Relaxed structures from a DFT study of MoH(CO) adsorbed on Mo(110)

They can include metastable forms and reference structures, such as a clean host or a free molecule. Learned potentials proposed many of the starting structures, and made any amorphous part.

A slab (CHMo65O), relaxed in rev-vdW-DF2 with the first 32 atoms held:
68
Lattice="10.9074 0 0 -3.6358 10.2836 0 0 0 22.5" pbc="T T F"
Mo 0 0 6
Mo 2.727 0 6
Mo 5.454 0 6
Mo 8.181 0 6
Mo -0.909 2.571 6
Mo 1.818 2.571 6
Mo 4.545 2.571 6
Mo 7.272 2.571 6
Mo -1.818 5.142 6
Mo 0.909 5.142 6
Mo 3.636 5.142 6
Mo 6.363 5.142 6
Mo -2.727 7.713 6
Mo 0 7.713 6
Mo 2.727 7.713 6
Mo 5.454 7.713 6
Mo 0.909 1.285 8.226
Mo 3.636 1.285 8.226
Mo 6.363 1.285 8.226
Mo 9.089 1.285 8.226
Mo 0 3.856 8.226
Mo 2.727 3.856 8.226
Mo 5.454 3.856 8.226
Mo 8.181 3.856 8.226
Mo -0.909 6.427 8.226
Mo 1.818 6.427 8.226
Mo 4.545 6.427 8.226
Mo 7.272 6.427 8.226
Mo -1.818 8.998 8.226
Mo 0.909 8.998 8.226
Mo 3.636 8.998 8.226
Mo 6.363 8.998 8.226
Mo 2.762 0.025 10.439
Mo 5.484 0.022 10.419
Mo 1.812 2.579 10.46
Mo 4.541 2.582 10.473
Mo 7.281 2.565 10.467
Mo 9.999 2.564 10.455
Mo 0.904 5.149 10.465
Mo 6.345 5.122 10.451
Mo 9.071 5.124 10.451
Mo 3.622 5.151 10.473
Mo -0.003 7.726 10.461
Mo 2.723 7.723 10.468
Mo 5.453 7.702 10.474
Mo 8.172 7.697 10.469
Mo -3.626 10.282 10.475
Mo 4.557 10.276 10.457
Mo 6.356 1.246 12.578
Mo 0.881 1.317 12.616
Mo 3.63 1.284 12.577
Mo 9.099 1.25 12.621
Mo 0.009 3.84 12.616
Mo 8.189 3.84 12.604
Mo 2.702 3.868 12.606
Mo 5.464 3.861 12.581
Mo 4.498 6.426 12.603
Mo -1.816 9.039 12.641
Mo 3.633 8.974 12.619
Mo -0.909 6.355 12.65
Mo 1.795 6.405 12.654
Mo 7.299 6.411 12.696
Mo 0.887 8.977 12.68
Mo 6.295 9.018 12.683
H 6.579 7.566 14.123
C -0.175 7.981 14.145
Mo -2.441 7.711 14.517
O -0.524 7.777 15.365

A slab (CHMo65O), relaxed in rev-vdW-DF2 with the first 32 atoms held:
68
Lattice="10.9074 0 0 -3.6358 10.2836 0 0 0 22.5" pbc="T T F"
Mo 0 0 6
Mo 2.727 0 6
Mo 5.454 0 6
Mo 8.181 0 6
Mo -0.909 2.571 6
Mo 1.818 2.571 6
Mo 4.545 2.571 6
Mo 7.272 2.571 6
Mo -1.818 5.142 6
Mo 0.909 5.142 6
Mo 3.636 5.142 6
Mo 6.363 5.142 6
Mo -2.727 7.713 6
Mo 0 7.713 6
Mo 2.727 7.713 6
Mo 5.454 7.713 6
Mo 0.909 1.285 8.226
Mo 3.636 1.285 8.226
Mo 6.363 1.285 8.226
Mo 9.089 1.285 8.226
Mo 0 3.856 8.226
Mo 2.727 3.856 8.226
Mo 5.454 3.856 8.226
Mo 8.181 3.856 8.226
Mo -0.909 6.427 8.226
Mo 1.818 6.427 8.226
Mo 4.545 6.427 8.226
Mo 7.272 6.427 8.226
Mo -1.818 8.998 8.226
Mo 0.909 8.998 8.226
Mo 3.636 8.998 8.226
Mo 6.363 8.998 8.226
Mo -0.902 2.617 10.441
Mo -1.811 5.175 10.423
Mo 2.708 7.691 10.447
Mo -0.003 0.006 10.475
Mo 1.824 2.567 10.463
Mo 4.55 2.567 10.463
Mo 7.283 2.567 10.465
Mo 0.918 5.139 10.472
Mo 3.643 5.138 10.469
Mo 6.374 5.14 10.473
Mo -0.004 7.72 10.466
Mo 5.446 7.705 10.475
Mo 8.17 7.72 10.457
Mo -0.912 10.28 10.455
Mo 1.81 10.275 10.46
Mo 4.546 10.267 10.464
Mo 0.955 1.265 12.611
Mo 3.632 1.282 12.611
Mo 6.303 1.253 12.636
Mo 9.143 1.288 12.642
Mo 2.742 3.841 12.611
Mo 5.411 3.846 12.621
Mo -0.001 3.86 12.575
Mo -0.942 6.403 12.577
Mo 1.833 6.443 12.585
Mo 4.549 6.408 12.618
Mo 7.246 6.409 12.624
Mo -1.838 8.993 12.62
Mo 0.886 8.992 12.608
Mo 8.152 3.799 12.707
Mo 6.424 8.91 12.732
Mo 3.637 9.012 12.672
C 7.67 2.442 14.146
Mo 8.283 0.143 14.521
H 5.908 9.098 14.556
O 7.354 1.877 15.26

A slab (CHMo65O), relaxed in rev-vdW-DF2 with the first 32 atoms held:
68
Lattice="10.9074 0 0 -3.6358 10.2836 0 0 0 22.5" pbc="T T F"
Mo 0 0 6
Mo 2.727 0 6
Mo 5.454 0 6
Mo 8.181 0 6
Mo -0.909 2.571 6
Mo 1.818 2.571 6
Mo 4.545 2.571 6
Mo 7.272 2.571 6
Mo -1.818 5.142 6
Mo 0.909 5.142 6
Mo 3.636 5.142 6
Mo 6.363 5.142 6
Mo -2.727 7.713 6
Mo 0 7.713 6
Mo 2.727 7.713 6
Mo 5.454 7.713 6
Mo 0.909 1.285 8.226
Mo 3.636 1.285 8.226
Mo 6.363 1.285 8.226
Mo 9.089 1.285 8.226
Mo 0 3.856 8.226
Mo 2.727 3.856 8.226
Mo 5.454 3.856 8.226
Mo 8.181 3.856 8.226
Mo -0.909 6.427 8.226
Mo 1.818 6.427 8.226
Mo 4.545 6.427 8.226
Mo 7.272 6.427 8.226
Mo -1.818 8.998 8.226
Mo 0.909 8.998 8.226
Mo 3.636 8.998 8.226
Mo 6.363 8.998 8.226
Mo 5.47 0.045 10.427
Mo 2.738 7.709 10.45
Mo 8.15 7.677 10.416
Mo 2.745 0.018 10.452
Mo 8.193 0 10.457
Mo -0.895 2.561 10.47
Mo 1.827 2.566 10.486
Mo 4.543 2.596 10.461
Mo 7.286 2.574 10.471
Mo 0.911 5.129 10.465
Mo 6.348 5.131 10.472
Mo 9.082 5.132 10.463
Mo 3.612 5.153 10.489
Mo -0.002 7.694 10.456
Mo 5.445 7.709 10.455
Mo -3.633 10.275 10.47
Mo 6.366 1.285 12.586
Mo 9.132 1.289 12.618
Mo 0.038 3.833 12.618
Mo 5.452 3.832 12.598
Mo 2.703 3.885 12.616
Mo 8.186 3.868 12.599
Mo -0.919 6.395 12.632
Mo 4.521 6.433 12.604
Mo 7.262 6.429 12.582
Mo -1.869 8.942 12.589
Mo 1.001 9.019 12.579
Mo 3.687 8.99 12.598
Mo 6.321 8.999 12.623
Mo 3.655 1.221 12.711
Mo 0.904 1.289 12.692
Mo 1.764 6.489 12.809
H 2.357 1.205 14.209
C 0.591 7.511 14.205
Mo -0.65 9.677 14.477
O 0.117 7.869 15.326
